Relaxed structures from a DFT study of HCl adsorbed on bare diamond(100), with symmetric dimers (2×1)

They can include metastable forms and reference structures, such as a clean host or a free molecule. Learned potentials proposed many of the starting structures, and made any amorphous part.

A slab (C128ClH17), relaxed in r2SCAN+rVV10 with the first 64 atoms held:
146
Lattice="10.0616 0 0 0 10.0616 0 0 0 24" pbc="T T F"
H 0.001 0.067 5
H 2.516 0.067 5
H 5.032 0.066 5
H 7.547 0.067 5
H 0.001 2.549 5.038
H 2.516 2.549 5.038
H 5.032 2.549 5.038
H 7.547 2.549 5.038
H 0 5.096 5.001
H 2.516 5.096 5.001
H 5.031 5.096 5.001
H 7.546 5.096 5.001
H 0 7.579 5.038
H 2.516 7.579 5.038
H 5.031 7.579 5.038
H 7.546 7.579 5.038
C 0.001 0.481 6.013
C 2.516 0.481 6.013
C 5.032 0.481 6.013
C 7.547 0.481 6.013
C 0.001 2.103 6.038
C 2.516 2.103 6.038
C 5.032 2.103 6.038
C 7.547 2.103 6.038
C 0.001 5.511 6.014
C 2.516 5.511 6.014
C 5.031 5.511 6.014
C 7.547 5.511 6.014
C 0 7.133 6.038
C 2.516 7.133 6.038
C 5.031 7.133 6.038
C 7.547 7.133 6.038
C 1.258 0.115 6.818
C 3.774 0.115 6.818
C 6.289 0.115 6.818
C 8.805 0.115 6.818
C 1.258 5.146 6.818
C 3.774 5.146 6.818
C 6.289 5.146 6.818
C 8.804 5.146 6.818
C 1.258 2.451 6.853
C 3.774 2.451 6.853
C 6.289 2.451 6.853
C 8.805 2.451 6.853
C 1.258 7.481 6.852
C 3.774 7.481 6.853
C 6.289 7.481 6.853
C 8.804 7.481 6.853
C 1.258 3.819 7.641
C 3.774 3.819 7.641
C 6.289 3.819 7.641
C 8.804 3.819 7.641
C 1.258 8.85 7.641
C 3.774 8.85 7.641
C 6.289 8.85 7.641
C 8.804 8.85 7.641
C 1.258 1.255 7.83
C 3.774 1.255 7.829
C 6.289 1.255 7.83
C 8.805 1.255 7.829
C 1.258 6.286 7.829
C 3.774 6.286 7.83
C 6.289 6.286 7.83
C 8.804 6.286 7.83
C 0 3.82 8.565
C 2.516 3.821 8.565
C 5.031 3.82 8.565
C 7.547 3.82 8.565
C 0 8.852 8.566
C 2.516 8.852 8.566
C 5.032 8.852 8.566
C 7.547 8.853 8.565
C 0.001 1.258 8.681
C 2.516 1.258 8.681
C 5.031 1.258 8.681
C 7.547 1.258 8.681
C 0.001 6.288 8.681
C 2.516 6.288 8.681
C 5.031 6.288 8.681
C 7.547 6.288 8.681
C 0.001 2.564 9.438
C 2.516 2.564 9.438
C 5.031 2.564 9.438
C 7.547 2.565 9.438
C 0 7.594 9.439
C 2.516 7.596 9.438
C 5.032 7.594 9.439
C 7.547 7.596 9.437
C 0.001 0.014 9.601
C 2.516 0.015 9.601
C 5.031 0.015 9.601
C 7.547 0.015 9.601
C 0.001 5.045 9.6
C 2.516 5.045 9.601
C 5.031 5.045 9.601
C 7.547 5.045 9.6
C 1.258 2.567 10.275
C 3.774 2.567 10.275
C 6.289 2.568 10.275
C 8.805 2.568 10.275
C 1.258 7.597 10.275
C 3.774 7.597 10.276
C 6.29 7.601 10.273
C 8.803 7.601 10.274
C 1.258 0.015 10.544
C 3.774 0.015 10.545
C 6.29 0.015 10.544
C 8.804 0.015 10.544
C 1.258 5.044 10.544
C 3.774 5.044 10.544
C 6.289 5.042 10.542
C 8.805 5.043 10.542
C 1.258 1.378 11.329
C 3.774 1.378 11.33
C 6.289 1.379 11.33
C 8.804 1.379 11.33
C 1.258 6.408 11.329
C 3.774 6.408 11.329
C 6.288 6.404 11.327
C 8.806 6.404 11.328
C 6.289 8.739 11.35
C 1.258 3.708 11.353
C 3.773 3.708 11.353
C 6.289 3.707 11.351
C 8.804 3.707 11.352
C 1.259 8.74 11.354
C 3.773 8.74 11.354
C 8.804 8.739 11.351
C 0 1.851 12.011
C 2.516 1.851 12.011
C 5.032 1.852 12.01
C 7.546 1.858 12.003
C 0.001 3.226 12.026
C 2.516 3.225 12.026
C 5.031 3.226 12.027
C 7.547 3.231 12.034
C 0 6.881 12.012
C 2.516 6.88 12.011
C 5.032 6.881 12.012
C 7.547 6.884 11.986
C 0 8.255 12.024
C 2.516 8.254 12.026
C 5.032 8.255 12.023
C 7.546 8.265 12.043
H 7.455 9.059 13.808
Cl 7.329 10.017 14.697

A slab (C128ClH17), relaxed in r2SCAN+rVV10 with the first 64 atoms held:
146
Lattice="10.0616 0 0 0 10.0616 0 0 0 24" pbc="T T F"
H 0.001 0.067 5
H 2.516 0.067 5
H 5.032 0.066 5
H 7.547 0.067 5
H 0.001 2.549 5.038
H 2.516 2.549 5.038
H 5.032 2.549 5.038
H 7.547 2.549 5.038
H 0 5.096 5.001
H 2.516 5.096 5.001
H 5.031 5.096 5.001
H 7.546 5.096 5.001
H 0 7.579 5.038
H 2.516 7.579 5.038
H 5.031 7.579 5.038
H 7.546 7.579 5.038
C 0.001 0.481 6.013
C 2.516 0.481 6.013
C 5.032 0.481 6.013
C 7.547 0.481 6.013
C 0.001 2.103 6.038
C 2.516 2.103 6.038
C 5.032 2.103 6.038
C 7.547 2.103 6.038
C 0.001 5.511 6.014
C 2.516 5.511 6.014
C 5.031 5.511 6.014
C 7.547 5.511 6.014
C 0 7.133 6.038
C 2.516 7.133 6.038
C 5.031 7.133 6.038
C 7.547 7.133 6.038
C 1.258 0.115 6.818
C 3.774 0.115 6.818
C 6.289 0.115 6.818
C 8.805 0.115 6.818
C 1.258 5.146 6.818
C 3.774 5.146 6.818
C 6.289 5.146 6.818
C 8.804 5.146 6.818
C 1.258 2.451 6.853
C 3.774 2.451 6.853
C 6.289 2.451 6.853
C 8.805 2.451 6.853
C 1.258 7.481 6.852
C 3.774 7.481 6.853
C 6.289 7.481 6.853
C 8.804 7.481 6.853
C 1.258 3.819 7.641
C 3.774 3.819 7.641
C 6.289 3.819 7.641
C 8.804 3.819 7.641
C 1.258 8.85 7.641
C 3.774 8.85 7.641
C 6.289 8.85 7.641
C 8.804 8.85 7.641
C 1.258 1.255 7.83
C 3.774 1.255 7.829
C 6.289 1.255 7.83
C 8.805 1.255 7.829
C 1.258 6.286 7.829
C 3.774 6.286 7.83
C 6.289 6.286 7.83
C 8.804 6.286 7.83
C 0 3.821 8.565
C 2.516 3.82 8.565
C 5.031 3.821 8.566
C 7.546 3.82 8.565
C 0 8.853 8.565
C 2.516 8.852 8.566
C 5.031 8.852 8.566
C 7.547 8.852 8.566
C 0.001 1.258 8.681
C 2.516 1.258 8.681
C 5.031 1.258 8.681
C 7.547 1.258 8.681
C 0 6.288 8.681
C 2.516 6.288 8.681
C 5.031 6.288 8.682
C 7.546 6.288 8.682
C 0.001 2.565 9.438
C 2.516 2.564 9.438
C 5.031 2.564 9.438
C 7.547 2.564 9.438
C 0.001 7.596 9.437
C 2.516 7.594 9.438
C 5.031 7.596 9.439
C 7.547 7.595 9.439
C 0.001 0.015 9.601
C 2.516 0.015 9.601
C 5.031 0.015 9.601
C 7.547 0.015 9.601
C 0.001 5.045 9.6
C 2.516 5.045 9.6
C 5.031 5.045 9.601
C 7.546 5.045 9.601
C 1.259 2.568 10.275
C 3.774 2.567 10.275
C 6.289 2.566 10.275
C 8.804 2.568 10.275
C 1.257 7.6 10.273
C 3.773 7.597 10.276
C 6.289 7.597 10.276
C 8.806 7.601 10.273
C 1.258 0.015 10.544
C 3.773 0.015 10.544
C 6.289 0.015 10.544
C 8.805 0.015 10.544
C 1.259 5.043 10.542
C 3.774 5.044 10.544
C 6.289 5.044 10.544
C 8.804 5.043 10.542
C 1.258 1.379 11.33
C 3.773 1.378 11.33
C 6.289 1.378 11.329
C 8.805 1.379 11.33
C 1.259 6.404 11.327
C 3.773 6.408 11.329
C 6.289 6.408 11.329
C 8.803 6.404 11.328
C 1.258 8.739 11.35
C 1.258 3.707 11.351
C 3.774 3.708 11.353
C 6.289 3.708 11.353
C 8.805 3.707 11.352
C 3.774 8.74 11.354
C 6.289 8.74 11.354
C 8.805 8.739 11.351
C 0.001 1.858 12.004
C 2.515 1.852 12.01
C 5.031 1.851 12.011
C 7.547 1.851 12.011
C 0.001 3.231 12.034
C 2.516 3.226 12.027
C 5.031 3.225 12.026
C 7.547 3.225 12.026
C 0.001 6.884 11.986
C 2.515 6.881 12.012
C 5.031 6.88 12.011
C 7.548 6.881 12.012
C 0.001 8.264 12.042
C 2.515 8.255 12.022
C 5.031 8.254 12.026
C 7.547 8.255 12.024
H 0.107 9.053 13.816
Cl 0.251 10.011 14.701

A slab (C128ClH17), relaxed in r2SCAN+rVV10 with the first 64 atoms held:
146
Lattice="10.0616 0 0 0 10.0616 0 0 0 24" pbc="T T F"
H 0.001 0.067 5
H 2.516 0.067 5
H 5.032 0.066 5
H 7.547 0.067 5
H 0.001 2.549 5.038
H 2.516 2.549 5.038
H 5.032 2.549 5.038
H 7.547 2.549 5.038
H 0 5.096 5.001
H 2.516 5.096 5.001
H 5.031 5.096 5.001
H 7.546 5.096 5.001
H 0 7.579 5.038
H 2.516 7.579 5.038
H 5.031 7.579 5.038
H 7.546 7.579 5.038
C 0.001 0.481 6.013
C 2.516 0.481 6.013
C 5.032 0.481 6.013
C 7.547 0.481 6.013
C 0.001 2.103 6.038
C 2.516 2.103 6.038
C 5.032 2.103 6.038
C 7.547 2.103 6.038
C 0.001 5.511 6.014
C 2.516 5.511 6.014
C 5.031 5.511 6.014
C 7.547 5.511 6.014
C 0 7.133 6.038
C 2.516 7.133 6.038
C 5.031 7.133 6.038
C 7.547 7.133 6.038
C 1.258 0.115 6.818
C 3.774 0.115 6.818
C 6.289 0.115 6.818
C 8.805 0.115 6.818
C 1.258 5.146 6.818
C 3.774 5.146 6.818
C 6.289 5.146 6.818
C 8.804 5.146 6.818
C 1.258 2.451 6.853
C 3.774 2.451 6.853
C 6.289 2.451 6.853
C 8.805 2.451 6.853
C 1.258 7.481 6.852
C 3.774 7.481 6.853
C 6.289 7.481 6.853
C 8.804 7.481 6.853
C 1.258 3.819 7.641
C 3.774 3.819 7.641
C 6.289 3.819 7.641
C 8.804 3.819 7.641
C 1.258 8.85 7.641
C 3.774 8.85 7.641
C 6.289 8.85 7.641
C 8.804 8.85 7.641
C 1.258 1.255 7.83
C 3.774 1.255 7.829
C 6.289 1.255 7.83
C 8.805 1.255 7.829
C 1.258 6.286 7.829
C 3.774 6.286 7.83
C 6.289 6.286 7.83
C 8.804 6.286 7.83
C 0 3.82 8.565
C 2.516 3.821 8.565
C 5.031 3.82 8.565
C 7.547 3.82 8.565
C 0 8.852 8.566
C 2.516 8.852 8.566
C 5.032 8.852 8.566
C 7.547 8.853 8.565
C 0.001 1.258 8.681
C 2.516 1.258 8.681
C 5.031 1.258 8.681
C 7.547 1.258 8.681
C 0.001 6.288 8.681
C 2.516 6.288 8.681
C 5.031 6.288 8.682
C 7.546 6.288 8.681
C 0.001 2.564 9.438
C 2.516 2.564 9.438
C 5.031 2.564 9.438
C 7.547 2.565 9.438
C 0 7.594 9.438
C 2.516 7.595 9.438
C 5.032 7.594 9.439
C 7.547 7.596 9.437
C 0.001 0.014 9.601
C 2.516 0.015 9.601
C 5.031 0.015 9.601
C 7.547 0.015 9.601
C 0.001 5.045 9.6
C 2.516 5.045 9.601
C 5.031 5.044 9.601
C 7.547 5.044 9.6
C 1.258 2.567 10.275
C 3.774 2.567 10.275
C 6.289 2.568 10.275
C 8.805 2.568 10.275
C 1.258 7.597 10.275
C 3.774 7.597 10.275
C 6.29 7.601 10.274
C 8.803 7.601 10.273
C 1.258 0.015 10.544
C 3.774 0.015 10.544
C 6.29 0.015 10.544
C 8.804 0.015 10.544
C 1.258 5.044 10.544
C 3.774 5.044 10.544
C 6.289 5.042 10.542
C 8.805 5.042 10.542
C 1.258 1.378 11.329
C 3.774 1.378 11.329
C 6.29 1.379 11.33
C 8.804 1.379 11.33
C 1.258 6.408 11.329
C 3.774 6.408 11.329
C 6.288 6.404 11.328
C 8.806 6.404 11.327
C 8.805 8.739 11.35
C 1.258 3.708 11.353
C 3.773 3.708 11.353
C 6.289 3.707 11.352
C 8.804 3.707 11.351
C 1.259 8.739 11.354
C 3.773 8.739 11.354
C 6.289 8.739 11.351
C 0 1.852 12.011
C 2.516 1.851 12.011
C 5.032 1.851 12.011
C 7.547 1.858 12.004
C 0.001 3.226 12.027
C 2.516 3.225 12.026
C 5.031 3.225 12.026
C 7.547 3.231 12.034
C 0 6.881 12.012
C 2.516 6.88 12.011
C 5.032 6.881 12.011
C 7.547 6.884 11.986
C 0 8.255 12.023
C 2.516 8.254 12.026
C 5.032 8.255 12.024
C 7.547 8.264 12.042
H 7.627 9.05 13.814
Cl 7.733 10.01 14.702

A slab (C128ClH17), relaxed in r2SCAN+rVV10 with the first 64 atoms held:
146
Lattice="10.0616 0 0 0 10.0616 0 0 0 24" pbc="T T F"
H 0.001 0.067 5
H 2.516 0.067 5
H 5.032 0.066 5
H 7.547 0.067 5
H 0.001 2.549 5.038
H 2.516 2.549 5.038
H 5.032 2.549 5.038
H 7.547 2.549 5.038
H 0 5.096 5.001
H 2.516 5.096 5.001
H 5.031 5.096 5.001
H 7.546 5.096 5.001
H 0 7.579 5.038
H 2.516 7.579 5.038
H 5.031 7.579 5.038
H 7.546 7.579 5.038
C 0.001 0.481 6.013
C 2.516 0.481 6.013
C 5.032 0.481 6.013
C 7.547 0.481 6.013
C 0.001 2.103 6.038
C 2.516 2.103 6.038
C 5.032 2.103 6.038
C 7.547 2.103 6.038
C 0.001 5.511 6.014
C 2.516 5.511 6.014
C 5.031 5.511 6.014
C 7.547 5.511 6.014
C 0 7.133 6.038
C 2.516 7.133 6.038
C 5.031 7.133 6.038
C 7.547 7.133 6.038
C 1.258 0.115 6.818
C 3.774 0.115 6.818
C 6.289 0.115 6.818
C 8.805 0.115 6.818
C 1.258 5.146 6.818
C 3.774 5.146 6.818
C 6.289 5.146 6.818
C 8.804 5.146 6.818
C 1.258 2.451 6.853
C 3.774 2.451 6.853
C 6.289 2.451 6.853
C 8.805 2.451 6.853
C 1.258 7.481 6.852
C 3.774 7.481 6.853
C 6.289 7.481 6.853
C 8.804 7.481 6.853
C 1.258 3.819 7.641
C 3.774 3.819 7.641
C 6.289 3.819 7.641
C 8.804 3.819 7.641
C 1.258 8.85 7.641
C 3.774 8.85 7.641
C 6.289 8.85 7.641
C 8.804 8.85 7.641
C 1.258 1.255 7.83
C 3.774 1.255 7.829
C 6.289 1.255 7.83
C 8.805 1.255 7.829
C 1.258 6.286 7.829
C 3.774 6.286 7.83
C 6.289 6.286 7.83
C 8.804 6.286 7.83
C 2.516 3.82 8.564
C 5.033 3.818 8.568
C 7.547 3.819 8.562
C 10.06 3.819 8.568
C 2.516 8.851 8.564
C 5.034 8.851 8.569
C 7.547 8.851 8.563
C 10.06 8.851 8.569
C 2.516 1.257 8.68
C 5.033 1.259 8.683
C 7.547 1.259 8.678
C 10.061 1.259 8.684
C -0.001 6.29 8.683
C 2.516 6.288 8.68
C 5.033 6.29 8.683
C 7.546 6.289 8.678
C 2.516 2.563 9.438
C 7.547 2.564 9.438
C 2.516 7.595 9.437
C 7.547 7.594 9.438
C 5.038 2.562 9.451
C 10.055 2.562 9.45
C 5.038 7.594 9.451
C 10.056 7.594 9.451
C -0.001 0.013 9.597
C 2.516 0.014 9.598
C 5.032 0.013 9.597
C 7.547 0.014 9.591
C 0.001 5.044 9.592
C 2.516 5.044 9.596
C 5.031 5.044 9.593
C 7.547 5.043 9.587
C 1.259 2.565 10.277
C 3.773 2.565 10.278
C 6.309 2.56 10.292
C 8.785 2.56 10.292
C 1.259 7.597 10.277
C 3.773 7.597 10.277
C 6.31 7.601 10.293
C 8.783 7.601 10.293
C 1.257 0.014 10.538
C 3.775 0.014 10.538
C 6.292 0.017 10.53
C 8.801 0.016 10.53
C 1.258 5.043 10.536
C 3.774 5.043 10.536
C 6.287 5.042 10.521
C 8.806 5.042 10.521
C 1.257 1.375 11.325
C 3.775 1.375 11.325
C 6.303 1.379 11.318
C 8.79 1.379 11.318
C 1.257 3.71 11.347
C 3.775 3.71 11.347
C 6.302 3.722 11.343
C 8.791 3.722 11.343
C 1.257 6.404 11.321
C 3.775 6.404 11.321
C 6.301 6.39 11.319
C 8.793 6.39 11.319
C 1.257 8.741 11.349
C 3.775 8.741 11.349
C 6.299 8.742 11.343
C 8.794 8.742 11.343
C 2.516 1.838 12.015
C 5.04 1.843 12.001
C 10.054 1.843 12.001
C 2.516 3.235 12.03
C 5.039 3.232 12.015
C 10.055 3.232 12.015
C 7.547 6.773 12.042
C 2.516 6.869 12.014
C 5.038 6.871 11.998
C 10.056 6.871 11.997
C 2.516 8.265 12.03
C 5.038 8.261 12.017
C 10.055 8.261 12.017
C 7.547 1.755 12.14
C 7.547 3.325 12.066
C 7.547 8.341 12.145
H 7.547 1.341 13.145
Cl 7.546 8.909 13.839
